Relaxed structures: Ru2ZnO6

In Ru2ZnO6, one Ru atom in 8 was replaced by Mo or Ir. All runs used one cell of 36 atoms, in which the atoms and the lattice relaxed.

Ru2ZnO6 (P42/mnm), relaxed in r2SCAN+SOC:
{"group": "P4_2/mnm", "cell": {"a": 4.539, "c": 9.151}, "sites": [["O", "4f", 0.1859, 0.8141, 0.5], ["O", "8j", 0.2055, 0.7945, 0.176], ["Ru", "4e", 0, 0, 0.3306], ["Zn", "2a", 0, 0, 0]]}

Mo substituting for Ru in Ru2ZnO6 (P42/mnm), 1 in 8, relaxed in r2SCAN:
36
Lattice="-4.5691 4.5691 0 -4.5528 -4.5528 0 4.5609 -0.0082 9.14" pbc="T T T"
O -5.999 -1.43 0.015
Zn -4.561 0.008 0.007
O -3.123 1.446 0.015
Ru -2.276 -2.276 1.499
O -3.596 -0.957 1.621
O -5.526 0.973 1.621
Ru -2.285 2.285 1.556
O -0.926 0.926 1.676
O -3.643 3.643 1.676
O -5.898 -1.329 2.93
O -3.223 1.346 2.93
O -3.206 -3.206 2.969
O -1.347 -1.347 2.969
Ru -4.561 0.008 3.018
Mo 0 0 3.035
O 0.867 -0.867 4.545
O -0.867 0.867 4.545
Zn -2.276 -2.276 4.553
O -3.719 -0.834 4.565
O -5.403 0.85 4.565
Zn -2.285 2.285 4.571
Ru -4.561 0.008 6.106
Ru 0 0 6.144
O -1.335 -1.335 6.169
O -3.226 1.343 6.181
O 1.335 1.335 6.169
O -1.343 3.226 6.181
O -0.931 -3.622 7.53
O -3.622 -0.931 7.53
Ru -2.276 -2.276 7.591
O 0.933 -0.933 7.555
O -0.933 0.933 7.555
Ru -2.285 2.285 7.572
Zn -4.561 0.008 9.124
O -3.141 1.428 9.117
O -1.428 3.141 9.117

Mo substituting for Ru in Ru2ZnO6 (P42/mnm), 1 in 8, relaxed in PBEsol:
36
Lattice="-4.5647 4.5647 0 -4.5476 -4.5476 0 4.5561 -0.0085 9.1081" pbc="T T T"
O -5.997 -1.433 0.007
Zn -4.556 0.009 0.007
O -3.115 1.45 0.007
Ru -2.274 -2.274 1.508
Ru -2.282 2.282 1.548
O -3.6 -0.948 1.613
O -5.512 0.965 1.613
O -0.931 0.931 1.673
O -3.633 3.633 1.673
O -5.895 -1.331 2.926
O -3.217 1.348 2.926
O -3.198 -3.198 2.95
O -1.349 -1.349 2.95
Ru -4.556 0.009 2.999
Mo 0 0 3.021
Zn -2.274 -2.274 4.541
O 0.859 -0.859 4.541
O -3.72 -0.827 4.547
O -5.392 0.844 4.547
O -0.859 0.859 4.541
Zn -2.282 2.282 4.554
O -1.337 -1.337 6.149
Ru -4.556 0.009 6.09
Ru 0 0 6.123
O 1.337 1.337 6.149
O -3.22 1.345 6.159
O -1.345 3.22 6.159
O -0.927 -3.621 7.504
O -3.621 -0.927 7.504
O 0.934 -0.934 7.519
O -0.934 0.934 7.519
Ru -2.282 2.282 7.546
Ru -2.274 -2.274 7.556
Zn -4.556 0.009 9.096
O -3.131 1.433 9.09
O -1.433 3.131 9.09

Mo substituting for Ru in Ru2ZnO6 (P42/mnm), 1 in 8, relaxed in r2SCAN+SOC:
36
Lattice="-4.5696 4.5696 0 -4.5532 -4.5532 0 4.5614 -0.0082 9.1389" pbc="T T T"
O -6 -1.43 0.015
Zn -4.561 0.008 0.007
O -3.123 1.447 0.015
Ru -2.277 -2.277 1.499
O -3.596 -0.957 1.621
O -5.527 0.973 1.621
Ru -2.285 2.285 1.556
O -0.926 0.926 1.676
O -3.644 3.644 1.676
O -5.899 -1.329 2.929
O -3.224 1.345 2.929
O -3.206 -3.206 2.969
O -1.347 -1.347 2.969
Ru -4.561 0.008 3.018
Mo 0 0 3.035
O 0.868 -0.868 4.545
O -0.868 0.868 4.545
Zn -2.277 -2.277 4.553
O -3.719 -0.834 4.565
O -5.403 0.85 4.565
Zn -2.285 2.285 4.57
Ru -4.561 0.008 6.105
Ru 0 0 6.143
O -1.335 -1.335 6.168
O -3.226 1.343 6.18
O 1.335 1.335 6.168
O -1.343 3.226 6.18
O -0.931 -3.622 7.529
O -3.622 -0.931 7.529
Ru -2.277 -2.277 7.59
O 0.933 -0.933 7.554
O -0.933 0.933 7.554
Ru -2.285 2.285 7.57
Zn -4.561 0.008 9.123
O -3.141 1.428 9.116
O -1.428 3.141 9.116

Ir substituting for Ru in Ru2ZnO6 (P42/mnm), 1 in 8, relaxed in r2SCAN:
36
Lattice="-4.5327 4.5327 0 -4.5377 -4.5377 0 4.5352 0.0025 9.1764" pbc="T T T"
O -5.962 -1.43 0.005
Zn -4.535 -0.003 0.002
O -3.108 1.425 0.005
Ru -2.269 -2.269 1.549
O -3.603 -0.935 1.611
O -5.468 0.93 1.611
O -0.915 0.915 1.572
Ru -2.266 2.266 1.563
O -3.617 3.617 1.572
O -3.189 -3.189 3.004
O -5.872 -1.339 2.963
O -1.349 -1.349 3.004
Ru -4.535 -0.003 3.035
Ir 0 0 3.034
O -3.198 1.334 2.963
Zn -2.269 -2.269 4.604
O 0.855 -0.855 4.593
O -3.698 -0.84 4.591
O -5.373 0.835 4.591
O -0.855 0.855 4.593
Zn -2.266 2.266 4.591
Ru -4.535 -0.003 6.139
Ru 0 0 6.147
O -1.336 -1.336 6.206
O -3.201 1.332 6.214
O 1.336 1.336 6.206
O -1.332 3.201 6.214
O -0.937 -3.601 7.556
Ru -2.269 -2.269 7.631
O -3.601 -0.937 7.556
O 0.928 -0.928 7.565
O -0.928 0.928 7.565
Ru -2.266 2.266 7.622
Zn -4.535 -0.003 9.153
O -3.106 1.427 9.169
O -1.427 3.106 9.169

Ir substituting for Ru in Ru2ZnO6 (P42/mnm), 1 in 8, relaxed in PBEsol:
36
Lattice="-4.5256 4.5256 0 -4.5312 -4.5312 0 4.5284 0.0028 9.154" pbc="T T T"
O -5.959 -1.434 0.004
Zn -4.528 -0.003 0.003
O -3.097 1.428 0.004
Ru -2.266 -2.266 1.548
O -3.6 -0.931 1.609
O -5.457 0.925 1.609
O -0.912 0.912 1.569
Ru -2.263 2.263 1.56
O -3.613 3.613 1.569
O -3.183 -3.183 2.993
O -5.866 -1.34 2.956
O -1.348 -1.348 2.993
Ru -4.528 -0.003 3.023
Ir 0 0 3.026
O -3.191 1.335 2.956
Zn -2.266 -2.266 4.594
O -3.697 -0.834 4.579
O 0.848 -0.848 4.585
O -5.359 0.828 4.579
O -0.848 0.848 4.585
Zn -2.263 2.263 4.579
Ru -4.528 -0.003 6.128
Ru 0 0 6.138
O -1.337 -1.337 6.193
O -3.193 1.332 6.198
O 1.337 1.337 6.193
O -1.332 3.193 6.198
O -0.932 -3.599 7.537
O -3.599 -0.932 7.537
O 0.924 -0.924 7.546
O -0.924 0.924 7.546
Ru -2.266 -2.266 7.607
Ru -2.263 2.263 7.6
Zn -4.528 -0.003 9.13
O -3.095 1.431 9.149
O -1.431 3.095 9.149

Ir substituting for Ru in Ru2ZnO6 (P42/mnm), 1 in 8, relaxed in r2SCAN+SOC:
36
Lattice="-4.5335 4.5335 0 -4.5392 -4.5392 0 4.5363 0.0029 9.1761" pbc="T T T"
O -5.965 -1.431 0.007
Zn -4.536 -0.003 0.002
O -3.108 1.426 0.007
Ru -2.27 -2.27 1.546
O -3.602 -0.937 1.613
O -5.471 0.932 1.613
O -0.914 0.914 1.571
Ru -2.267 2.267 1.564
O -3.62 3.62 1.571
O -3.188 -3.188 3.006
O -1.351 -1.351 3.006
O -5.874 -1.34 2.961
Ru -4.536 -0.003 3.035
Ir 0 0 3.035
O -3.199 1.334 2.961
Zn -2.27 -2.27 4.603
O 0.856 -0.856 4.593
O -3.7 -0.84 4.591
O -5.373 0.834 4.591
O -0.856 0.856 4.593
Zn -2.267 2.267 4.591
Ru -4.536 -0.003 6.138
Ru 0 0 6.148
O -1.337 -1.337 6.206
O -3.202 1.331 6.215
O 1.337 1.337 6.206
O -1.331 3.202 6.215
O -0.937 -3.602 7.557
Ru -2.27 -2.27 7.632
O -3.602 -0.937 7.557
O 0.927 -0.927 7.567
O -0.927 0.927 7.567
Ru -2.267 2.267 7.621
Zn -4.536 -0.003 9.153
O -3.106 1.428 9.166
O -1.428 3.106 9.166
